Relaxed surfaces of Er2RhAl4Ge2 (I4/mmm)

Miller indices refer to the conventional cell with roughly a = 4.2 Å, c = 19.6 Å. A slab's termination, or an adsorbate's site, needn't be the most stable one. Unless it was free, the lattice is the bulk crystal's, which may come from another functional.

A (001) slab (4 Al, 2 Er, 2 Ge and 1 Rh atoms), relaxed in r2SCAN:
9
Lattice="4.1622 0 0 0 4.1622 0 0 0 22.4695" pbc="T T F"
Er 0 0 7.776
Ge 2.081 2.081 7.956
Al 2.081 0 9.89
Al 0 2.081 9.89
Rh 0 0 11.235
Al 2.081 0 12.579
Al 0 2.081 12.579
Ge 2.081 2.081 14.514
Er 0 0 14.693

A (001) slab with Cl added as an adsorbate (16 Al, 1 Cl, 8 Er, 8 Ge and 4 Rh atoms), relaxed in r2SCAN with the first 20 atoms held:
37
Lattice="8.3244 0 0 0 8.3244 0 0 0 22.4695" pbc="T T F"
Er 0 0 6.526
Er 4.162 0 6.526
Er 0 4.162 6.526
Er 4.162 4.162 6.526
Ge 2.081 2.081 6.706
Ge 6.243 2.081 6.706
Ge 2.081 6.243 6.706
Ge 6.243 6.243 6.706
Al 2.081 0 8.64
Al 6.243 0 8.64
Al 0 2.081 8.64
Al 4.162 2.081 8.64
Al 2.081 4.162 8.64
Al 6.243 4.162 8.64
Al 0 6.243 8.64
Al 4.162 6.243 8.64
Rh 0 0 9.985
Rh 4.162 0 9.985
Rh 0 4.162 9.985
Rh 4.162 4.162 9.985
Al 2.078 0 11.313
Al 6.246 0 11.313
Al 0 2.099 11.343
Al 4.162 2.084 11.313
Al 2.063 4.162 11.343
Al 6.261 4.162 11.342
Al 0 6.225 11.343
Al 4.162 6.241 11.313
Ge 2.09 2.071 13.189
Ge 6.233 2.072 13.19
Ge 2.09 6.254 13.189
Ge 6.233 6.253 13.19
Er 4.162 0 13.432
Er 8.324 0 13.458
Er 4.162 4.162 13.457
Er 8.324 4.162 13.74
Cl 0.006 4.162 16.189

A (001) slab with Cl added as an adsorbate (16 Al, 1 Cl, 8 Er, 8 Ge and 4 Rh atoms), relaxed in r2SCAN with the first 20 atoms held:
37
Lattice="8.3244 0 0 0 8.3244 0 0 0 22.4695" pbc="T T F"
Er 0 0 6.526
Er 4.162 0 6.526
Er 0 4.162 6.526
Er 4.162 4.162 6.526
Ge 2.081 2.081 6.706
Ge 6.243 2.081 6.706
Ge 2.081 6.243 6.706
Ge 6.243 6.243 6.706
Al 2.081 0 8.64
Al 6.243 0 8.64
Al 0 2.081 8.64
Al 4.162 2.081 8.64
Al 2.081 4.162 8.64
Al 6.243 4.162 8.64
Al 0 6.243 8.64
Al 4.162 6.243 8.64
Rh 0 0 9.985
Rh 4.162 0 9.985
Rh 0 4.162 9.985
Rh 4.162 4.162 9.985
Al 2.081 0 11.328
Al 4.169 2.067 11.328
Al 8.318 2.067 11.328
Al 2.081 4.162 11.284
Al 6.243 4.162 11.318
Al 4.169 6.257 11.328
Al 8.318 6.257 11.328
Al 6.243 0 11.383
Ge 2.081 2.185 13.095
Ge 2.081 6.139 13.095
Ge 6.243 2.038 13.257
Ge 6.243 6.286 13.257
Er 0.004 4.162 13.431
Er 4.159 4.162 13.431
Er 0.173 0 13.641
Er 3.989 0 13.641
Cl 2.081 0 15.64

A (001) slab with OH added as an adsorbate (16 Al, 8 Er, 8 Ge, 1 H, 1 O and 4 Rh atoms), relaxed in r2SCAN with the first 20 atoms held:
38
Lattice="8.3244 0 0 0 8.3244 0 0 0 22.4695" pbc="T T F"
Er 0 0 6.526
Er 4.162 0 6.526
Er 0 4.162 6.526
Er 4.162 4.162 6.526
Ge 2.081 2.081 6.706
Ge 6.243 2.081 6.706
Ge 2.081 6.243 6.706
Ge 6.243 6.243 6.706
Al 2.081 0 8.64
Al 6.243 0 8.64
Al 0 2.081 8.64
Al 4.162 2.081 8.64
Al 2.081 4.162 8.64
Al 6.243 4.162 8.64
Al 0 6.243 8.64
Al 4.162 6.243 8.64
Rh 0 0 9.985
Rh 4.162 0 9.985
Rh 0 4.162 9.985
Rh 4.162 4.162 9.985
Al 2.058 0 11.347
Al 6.266 0 11.347
Al 0 2.058 11.347
Al 4.162 2.078 11.31
Al 2.078 4.163 11.31
Al 6.247 4.163 11.31
Al 4.162 6.247 11.31
Al 0 6.267 11.347
Ge 2.091 2.091 13.194
Ge 6.234 2.091 13.194
Ge 2.091 6.234 13.194
Ge 6.234 6.234 13.194
Er 4.162 0.001 13.444
Er 0 4.162 13.444
Er 4.162 4.163 13.422
Er 0 0.001 13.821
O 8.323 0.004 15.806
H 8.318 0.007 16.759

A (001) slab with OH added as an adsorbate (16 Al, 8 Er, 8 Ge, 1 H, 1 O and 4 Rh atoms), relaxed in r2SCAN with the first 20 atoms held:
38
Lattice="8.3244 0 0 0 8.3244 0 0 0 22.4695" pbc="T T F"
Er 0 0 6.526
Er 4.162 0 6.526
Er 0 4.162 6.526
Er 4.162 4.162 6.526
Ge 2.081 2.081 6.706
Ge 6.243 2.081 6.706
Ge 2.081 6.243 6.706
Ge 6.243 6.243 6.706
Al 2.081 0 8.64
Al 6.243 0 8.64
Al 0 2.081 8.64
Al 4.162 2.081 8.64
Al 2.081 4.162 8.64
Al 6.243 4.162 8.64
Al 0 6.243 8.64
Al 4.162 6.243 8.64
Rh 0 0 9.985
Rh 4.162 0 9.985
Rh 0 4.162 9.985
Rh 4.162 4.162 9.985
Al 0.003 2.081 11.31
Al 4.158 2.081 11.278
Al 2.063 4.188 11.331
Al 6.263 4.194 11.33
Al 4.158 6.243 11.317
Al 2.063 8.298 11.331
Al 6.263 8.293 11.33
Al 0.005 6.243 11.408
Ge 2.214 2.081 13.082
Ge 6.103 2.081 13.07
Ge 2.032 6.243 13.273
Ge 6.303 6.243 13.281
Er 4.165 4.173 13.429
Er 4.165 8.313 13.429
Er 0.012 0.296 13.684
Er 0.012 3.866 13.684
O 8.282 2.081 15.133
H 7.465 2.081 15.647

A (001) slab (16 Al, 8 Er, 8 Ge and 4 Rh atoms), relaxed in r2SCAN with the first 20 atoms held:
36
Lattice="8.3244 0 0 0 8.3244 0 0 0 22.4695" pbc="T T F"
Er 0 0 6.526
Er 4.162 0 6.526
Er 0 4.162 6.526
Er 4.162 4.162 6.526
Ge 2.081 2.081 6.706
Ge 6.243 2.081 6.706
Ge 2.081 6.243 6.706
Ge 6.243 6.243 6.706
Al 2.081 0 8.64
Al 6.243 0 8.64
Al 0 2.081 8.64
Al 4.162 2.081 8.64
Al 2.081 4.162 8.64
Al 6.243 4.162 8.64
Al 0 6.243 8.64
Al 4.162 6.243 8.64
Rh 0 0 9.985
Rh 4.162 0 9.985
Rh 0 4.162 9.985
Rh 4.162 4.162 9.985
Al 2.081 0 11.329
Al 6.243 0 11.329
Al 0 2.081 11.329
Al 4.162 2.082 11.329
Al 2.081 4.163 11.329
Al 6.244 4.163 11.329
Al 0 6.244 11.329
Al 4.162 6.244 11.329
Ge 2.081 2.082 13.261
Ge 6.243 2.082 13.261
Ge 2.081 6.244 13.261
Ge 6.243 6.244 13.26
Er 0 0.001 13.446
Er 4.162 0.001 13.445
Er 0 4.162 13.445
Er 4.162 4.163 13.445

A (001) slab (8 Al, 4 Er, 4 Ge and 2 Rh atoms), relaxed in r2SCAN:
18
Lattice="4.1622 0 0 0 4.1622 0 0 0 32.1817" pbc="T T F"
Er 0 0 7.782
Ge 2.081 2.081 7.98
Al 2.081 0 9.904
Al 0 2.081 9.904
Rh 0 0 11.209
Al 2.081 0 12.591
Al 0 2.081 12.591
Ge 2.081 2.081 14.439
Er 0 0 14.849
Er 2.081 2.081 17.333
Ge 0 0 17.743
Al 2.081 0 19.59
Al 0 2.081 19.59
Rh 2.081 2.081 20.973
Al 2.081 0 22.278
Al 0 2.081 22.278
Ge 0 0 24.202
Er 2.081 2.081 24.4
